Crystal record: Hf4Ti4Ni3Pd (Pm)

This crystal was built from ScTiNi (Pnma; itself a constructed crystal) by replacing Sc by Hf, then replacing 25% of the Ni by Pd in an ordered pattern.

Method
r2SCAN: meta-GGA DFT (our DFT code), gave the structure
HSE06: hybrid DFT (our DFT code), at the r2SCAN geometry
PBEsol: plane-wave DFT (our DFT code), relaxed for itself

Computing times, on virtual CPUs of a shared AMD EPYC server
Method | k-points | One run
r2SCAN (our DFT code) | 5×7×4 | 2.7 min on 1 CPU
r2SCAN (GPAW) | 5×7×4 | not given
PBEsol (our DFT code) | 5×7×4 | 1.9 min on 1 CPU
TASK (VASP) | 5×7×4 | not given
r2SCAN+rVV10 (our DFT code) | 5×7×4 | 99 s on 1 CPU
HSE06 (our DFT code) | 5×7×4 | 2.5 min on 8 CPUs
One run is the wall time to compute the 12-atom cell from scratch, at fixed geometry with those k-points, plus any analysis of its bands, orbitals and charges, which differs between methods.

The properties listed below are for a state with no moment on Ni. HSE06 tends to make a metal's bands too wide and its moments too large, so a GGA is often nearer to measurement. The density of states is a broadened average over interpolated bands, and can be 20% or more from the value at the Fermi level itself.

Properties
Method | Formation energy (eV/atom) | Volume per atom (Å³) | Density of states within 0.4 eV of E_F (states/eV per atom)
r2SCAN | −0.351 | 16.92 | 0.85
HSE06 | n/a | n/a | 0.51
PBEsol | −0.348 | 16.54 | 1.01

It has no band gap in r2SCAN, and the states at the Fermi level are mainly Hf d and Ti d. It has none in HSE06 either. The machine-learned potential SevenNet-0 has no result, as it relaxes the crystal to another structure.

Stability
Its r2SCAN energy of mixing from HfTiNi and HfTiPd in the Pnma structure is +3 meV/atom.

Structure
data_Hf4Ti4Ni3Pd
_symmetry_space_group_name_H-M 'Pm'
_symmetry_Int_Tables_number 6
_cell_length_a 6.426
_cell_length_b 4.249
_cell_length_c 7.438
_cell_angle_alpha 90
_cell_angle_beta 90.23
_cell_angle_gamma 90
loop_
_atom_site_label
_atom_site_fract_x
_atom_site_fract_y
_atom_site_fract_z
Hf1 0.5115 0.5 0.3208
Hf2 0.479 0 0.6793
Hf3 0.9817 0 0.8285
Hf4 0.0229 0.5 0.1704
Ti1 0.6458 0.5 0.9338
Ti2 0.3454 0 0.081
Ti3 0.856 0 0.4032
Ti4 0.1635 0.5 0.5804
Pd1 0.7726 0.5 0.6002
Ni1 0.2262 0 0.405
Ni2 0.7194 0 0.0935
Ni3 0.2759 0.5 0.9038